Relaxed structures from a DFT study of Fe in place of Li at the 180° domain wall on (11-20) in R3c LiNbO3

They can include metastable forms and reference structures, such as a clean host or a free molecule. Learned potentials proposed many of the starting structures, and made any amorphous part.

The defect with the wall at one place (FeLi43Nb44O132, charge +2, net moment 5 μB), relaxed in r2SCAN+rVV10:
220
Lattice="9.2254 2.9541 0 -9.2254 5.9081 0 4.6119 1.4767 28.1051" pbc="T T T"
O -1.554 2.26 0.286
O 3.056 4.9 0.334
O -6.167 5.211 0.285
O -1.556 7.854 0.336
O 3.148 2.045 0.622
O -1.464 5.001 0.622
Nb 4.097 3.542 1.238
Nb -0.513 6.495 1.238
Nb -2.813 3.523 1.297
Li 0.181 3.571 1.312
Li 7.062 3.586 1.29
Nb -7.429 6.481 1.299
Li -4.43 6.526 1.314
Li 2.448 6.539 1.291
O 5.476 4.982 1.944
O 0.864 7.937 1.946
O 5.446 2.273 2.203
O 0.833 5.227 2.204
O 0.866 1.929 2.256
O -3.746 4.882 2.255
O -1.429 3.405 2.818
O -6.042 6.359 2.817
O 3.183 3.769 2.923
O -1.43 6.723 2.924
O 7.772 3.516 3.166
O 3.159 6.47 3.167
Nb 6.379 2.042 3.819
Nb -0.541 2.052 3.822
Li 2.487 2.094 3.807
Nb -5.152 5.006 3.819
Li -2.124 5.046 3.806
Nb 1.764 4.998 3.823
Li 4.759 4.989 3.816
Li 0.149 7.941 3.818
O 0.878 3.49 4.495
O -3.734 6.445 4.494
O 0.86 0.774 4.73
O -3.754 3.727 4.729
O 5.493 3.392 4.839
O 0.884 6.345 4.841
O 3.187 4.892 5.404
O -1.428 7.85 5.403
O -1.427 2.277 5.475
O -6.041 5.235 5.473
O 3.17 2.03 5.728
O -1.443 4.982 5.725
Nb 1.751 0.586 6.371
Nb -2.863 3.543 6.37
Li 0.147 3.538 6.37
Nb 4.074 3.548 6.355
Li 7.07 3.559 6.37
Li -4.459 6.494 6.374
Nb -0.55 6.506 6.362
Li 2.457 6.516 6.359
O 5.499 4.975 7.048
O 0.884 7.93 7.049
O 5.481 2.25 7.305
O 0.862 5.204 7.307
O 0.875 1.921 7.393
O -3.741 4.875 7.387
O -1.435 3.411 7.961
O 3.192 3.758 8.041
O -6.049 6.37 7.959
O -1.423 6.699 8.038
O 7.793 3.511 8.288
O 3.172 6.467 8.279
Nb -0.552 2.078 8.924
Li 2.469 2.087 8.908
Nb 6.378 2.05 8.93
Nb -5.175 5.035 8.928
Li -2.171 5.032 8.897
Nb 1.779 5 8.91
Li 4.775 5.005 8.914
Li 0.164 7.975 8.93
O 0.889 3.5 9.611
O -3.734 6.445 9.612
O 5.504 3.402 9.942
O 10.095 3.73 9.884
O 5.466 6.673 9.857
O 0.914 6.371 9.963
O 3.206 4.883 10.511
O -1.396 7.832 10.495
O 7.799 5.23 10.611
O 3.17 8.166 10.605
O 3.179 2.023 10.837
O -1.456 4.974 10.814
Nb -0.517 6.449 11.413
Li 0.206 3.54 11.485
Li 7.125 3.512 11.481
Nb 4.094 3.554 11.47
Nb 11.035 3.577 11.483
Li -4.413 6.492 11.507
Li 2.472 6.477 11.479
Nb 6.364 6.462 11.467
O 5.485 4.974 12.19
O 0.865 7.971 12.273
O 5.507 2.262 12.394
O 0.869 5.23 12.42
O 0.891 1.93 12.514
O -3.714 4.874 12.511
O -1.435 3.439 13.07
O 3.151 3.754 13.12
O -6.016 6.369 13.075
O -1.386 6.76 13.124
O 7.837 3.505 13.388
O 3.158 6.465 13.375
Li 2.521 2.083 14.006
Li -2.118 5.113 13.996
Nb 8.713 5.12 14.048
Nb 4.12 7.951 14.03
Nb 6.323 2.112 14.082
Nb 1.834 5.014 14.068
Li 4.769 5.065 14.061
Fe 0.051 8.004 14.062
O 0.849 3.504 14.719
O -3.745 6.488 14.724
O 5.346 3.431 15
O 9.974 3.643 14.973
O 0.758 6.414 14.966
O 5.353 6.696 15.039
O -1.427 7.843 15.527
O 3.068 4.86 15.623
O 7.685 5.183 15.662
O 3.08 8.141 15.667
O -1.629 5.08 15.937
O 2.952 2.112 15.951
Li 8.278 3.562 16.646
Li 3.659 6.504 16.63
Nb 6.625 6.565 16.593
Nb 2.054 9.48 16.633
Li 1.331 3.524 16.665
Nb 4.282 3.611 16.7
Li -3.374 6.491 16.693
Nb -0.331 6.522 16.751
O 5.27 5.084 17.285
O 0.668 8.022 17.285
O 9.875 4.814 17.508
O 5.28 7.787 17.547
O 5.242 2.225 17.573
O 0.658 5.159 17.55
O -1.695 6.687 18.127
O 2.929 3.72 18.16
O 7.559 6.319 18.245
O 2.955 9.284 18.264
O 7.554 3.616 18.487
O 2.946 6.571 18.494
Li 3.617 2.094 19.186
Nb 6.603 2.18 19.207
Li -1.011 5.022 19.204
Nb 2.029 5.105 19.207
Li 5.978 5.087 19.178
Nb 8.967 5.064 19.17
Li 1.344 8.024 19.197
Nb 4.36 8 19.211
O 0.641 3.619 19.814
O -3.969 6.564 19.83
O 0.612 6.321 20.04
O 5.231 3.38 20.055
O 9.849 3.721 20.154
O 5.238 6.656 20.168
O 7.55 5.192 20.723
O 2.931 8.143 20.725
O 2.953 4.875 20.798
O -1.664 7.817 20.777
O 2.929 2.144 21.047
O -1.688 5.092 21.053
Li 1.345 3.552 21.739
Li 8.288 3.584 21.72
Li -3.252 6.5 21.742
Li 3.671 6.54 21.739
Nb 6.674 6.526 21.74
Nb 2.051 9.495 21.731
Nb 4.34 3.568 21.777
Nb -0.265 6.521 21.75
O 5.258 5.08 22.386
O 0.64 8.037 22.371
O 9.855 4.84 22.629
O 5.241 7.789 22.629
O 5.246 2.217 22.684
O 0.632 5.176 22.682
O -1.678 6.679 23.247
O 2.933 3.721 23.252
O 7.57 6.346 23.376
O 2.953 9.298 23.366
O 7.553 3.623 23.595
O 2.938 6.577 23.598
Li 3.662 2.122 24.288
Li 5.945 5.023 24.306
Li -0.95 5.083 24.281
Nb 2.042 5.088 24.29
Nb 8.967 5.062 24.289
Nb -2.561 8.035 24.285
Li 1.33 7.979 24.294
Nb 4.354 8.019 24.285
O 0.665 3.596 24.93
O -3.949 6.553 24.928
O 5.25 3.338 25.165
O 0.638 6.292 25.164
O 9.861 3.705 25.276
O 5.247 6.662 25.276
O 7.562 5.18 25.835
O 2.949 8.136 25.835
O 2.996 4.84 25.884
O -1.616 7.794 25.886
O 12.184 5.083 26.146
O 7.572 8.037 26.143
Li 1.371 3.517 26.809
Li 8.255 3.544 26.786
Li -3.245 6.474 26.807
Li 3.642 6.499 26.784
Nb 6.632 6.548 26.803
Nb 2.02 9.5 26.805
Nb 4.334 3.564 26.868
Nb -0.282 6.517 26.874
O 5.289 5.059 27.47
O 0.677 8.012 27.47
O 5.386 2.207 27.754
O 9.991 4.844 27.802
O 0.774 5.161 27.753
O 5.38 7.799 27.803

The defect with the wall at one place (FeLi43Nb44O132, charge +2, net moment 5 μB), relaxed in r2SCAN+rVV10:
220
Lattice="9.2254 2.9541 0 -9.2254 5.9081 0 4.6119 1.4767 28.1051" pbc="T T T"
O -1.553 2.259 0.293
O 3.062 4.896 0.337
O -6.166 5.21 0.292
O -1.549 7.85 0.339
O 3.154 2.044 0.627
O -1.459 5 0.626
Nb -2.807 3.521 1.306
Nb 4.101 3.538 1.25
Li 0.188 3.57 1.319
Li 7.07 3.584 1.299
Nb -7.424 6.478 1.306
Li -4.425 6.524 1.322
Nb -0.509 6.49 1.25
Li 2.456 6.536 1.299
O 5.479 4.98 1.95
O 0.867 7.935 1.951
O 5.454 2.272 2.207
O 0.84 5.226 2.207
O 0.874 1.93 2.26
O -3.738 4.883 2.26
O -1.423 3.401 2.823
O -6.036 6.356 2.821
O 3.188 3.764 2.928
O -1.425 6.718 2.929
O 7.78 3.511 3.17
O 3.166 6.465 3.17
Nb -0.532 2.046 3.827
Li 2.49 2.087 3.814
Nb -5.144 5 3.823
Li -2.121 5.04 3.814
Nb 1.769 4.997 3.831
Li 4.766 4.99 3.822
Nb -2.841 7.95 3.828
Li 0.156 7.943 3.826
O 0.884 3.489 4.499
O -3.728 6.444 4.498
O 0.872 0.772 4.731
O -3.742 3.725 4.728
O 5.499 3.392 4.84
O 0.889 6.344 4.844
O 3.191 4.89 5.408
O -1.423 7.846 5.408
O -1.417 2.27 5.476
O -6.031 5.227 5.474
O 3.18 2.028 5.726
O -1.43 4.979 5.725
Nb 1.762 0.582 6.377
Nb -2.852 3.538 6.374
Li 0.153 3.533 6.378
Nb 4.079 3.545 6.359
Li 7.08 3.557 6.375
Li -4.458 6.487 6.379
Nb -0.543 6.501 6.368
Li 2.464 6.514 6.369
O 5.508 4.968 7.048
O 0.894 7.923 7.049
O 5.485 2.244 7.303
O 0.87 5.202 7.313
O 0.89 1.918 7.388
O -3.726 4.872 7.38
O -1.421 3.403 7.953
O 3.202 3.751 8.046
O -6.033 6.36 7.951
O -1.41 6.694 8.046
O 7.802 3.497 8.286
O 3.183 6.453 8.28
Nb 6.383 2.043 8.923
Nb -0.545 2.068 8.926
Li 2.481 2.074 8.909
Nb -5.161 5.022 8.93
Li -2.16 5.018 8.904
Nb 1.787 4.992 8.915
Li 4.797 5.006 8.917
Li 0.185 7.974 8.924
O 0.9 3.492 9.609
O -3.721 6.439 9.608
O 5.488 6.667 9.845
O 5.512 3.393 9.944
O 10.111 3.717 9.868
O 0.922 6.364 9.973
O 3.211 4.875 10.524
O -1.397 7.83 10.513
O 7.816 5.218 10.597
O 3.187 8.155 10.591
O 3.202 2.017 10.832
O -1.431 4.971 10.816
Nb -0.511 6.459 11.41
Li 0.175 3.513 11.481
Li 7.139 3.531 11.488
Nb 4.112 3.551 11.469
Nb 11.042 3.586 11.478
Li -4.422 6.472 11.507
Li 2.501 6.493 11.482
Nb 6.365 6.477 11.48
O 5.51 4.956 12.185
O 0.892 7.952 12.269
O 5.524 2.242 12.4
O 0.894 5.196 12.418
O 0.918 1.931 12.485
O -3.694 4.878 12.482
O -1.406 3.409 13.045
O -5.987 6.344 13.046
O 3.193 3.719 13.146
O -1.335 6.73 13.158
O 7.879 3.472 13.394
O 3.193 6.437 13.375
Li 2.501 2.006 14.036
Li -2.148 5.019 14.045
Nb 1.836 4.961 14.023
Nb 6.351 2.059 14.062
Li 4.826 5.04 14.09
Nb 8.701 5.089 14.067
Nb 4.089 7.941 14.058
Fe 0.123 7.982 14.08
O 0.878 3.483 14.732
O -3.724 6.461 14.73
O 10.098 3.658 14.903
O 0.882 6.411 14.977
O 5.499 6.717 14.953
O 5.499 3.405 15.055
O -1.342 7.851 15.545
O 3.175 4.892 15.614
O 7.756 5.231 15.667
O 3.151 8.19 15.669
O 3.136 2.042 15.915
O -1.454 4.996 15.916
Nb 4.08 3.522 16.625
Li 0.133 3.582 16.604
Li 7.114 3.571 16.557
Li -4.449 6.542 16.595
Li 2.493 6.528 16.564
Nb 11.055 3.559 16.715
Nb -0.516 6.425 16.695
Nb 6.381 6.521 16.66
O 0.837 7.96 17.238
O 5.437 5.014 17.252
O 9.938 4.892 17.522
O 0.752 5.237 17.522
O 5.33 2.275 17.571
O 5.327 7.857 17.552
O 3.034 3.717 18.223
O 7.681 6.353 18.164
O -1.594 6.663 18.217
O 3.052 9.316 18.179
O 7.562 3.607 18.502
O 2.946 6.57 18.51
Li 3.64 2.084 19.213
Nb 6.579 2.163 19.185
Li -0.997 5.013 19.238
Li 5.908 5.032 19.221
Nb 2.017 5.088 19.201
Nb 8.91 5.077 19.198
Li 1.285 7.977 19.233
Nb 4.317 8.003 19.234
O 0.646 3.621 19.816
O -3.981 6.563 19.838
O 5.245 3.37 20.089
O 9.85 3.722 20.133
O 0.625 6.308 20.07
O 5.24 6.653 20.146
O 7.539 5.212 20.703
O 2.92 8.164 20.702
O 2.948 4.877 20.808
O -1.677 7.804 20.792
O 2.927 2.151 21.051
O -1.691 5.092 21.062
Li 1.335 3.583 21.746
Li 8.25 3.576 21.718
Nb 11.249 3.616 21.737
Li -3.256 6.532 21.74
Li 3.638 6.54 21.741
Nb 4.331 3.579 21.788
Nb -0.281 6.542 21.754
Nb 6.647 6.555 21.758
O 5.255 5.089 22.394
O 0.634 8.05 22.375
O 9.844 4.848 22.621
O 5.23 7.794 22.621
O 5.232 2.226 22.704
O 0.615 5.19 22.701
O 2.919 3.722 23.262
O -1.69 6.677 23.265
O 7.565 6.347 23.372
O 2.947 9.298 23.355
O 7.549 3.624 23.599
O 2.933 6.58 23.602
Li 3.663 2.125 24.29
Li 5.943 5.023 24.312
Li -0.946 5.088 24.282
Nb 2.032 5.092 24.293
Nb 8.96 5.059 24.303
Nb -2.565 8.037 24.294
Li 1.328 7.981 24.296
Nb 4.343 8.02 24.299
O 0.657 3.594 24.936
O -3.957 6.553 24.935
O 5.249 3.342 25.175
O 0.636 6.298 25.175
O 9.864 3.706 25.275
O 5.249 6.667 25.275
O 7.561 5.181 25.834
O 2.95 8.138 25.833
O 2.989 4.84 25.89
O -1.621 7.796 25.896
O 7.575 8.037 26.148
O 12.186 5.081 26.151
Li 1.373 3.523 26.813
Li 8.25 3.542 26.793
Li -3.244 6.48 26.814
Li 3.636 6.495 26.788
Nb 6.633 6.554 26.815
Nb 2.021 9.505 26.819
Nb 4.333 3.566 26.874
Nb -0.281 6.518 26.883
O 5.29 5.063 27.473
O 0.679 8.015 27.476
O 5.387 2.212 27.763
O 9.996 4.843 27.804
O 0.776 5.163 27.762
O 5.386 7.799 27.806
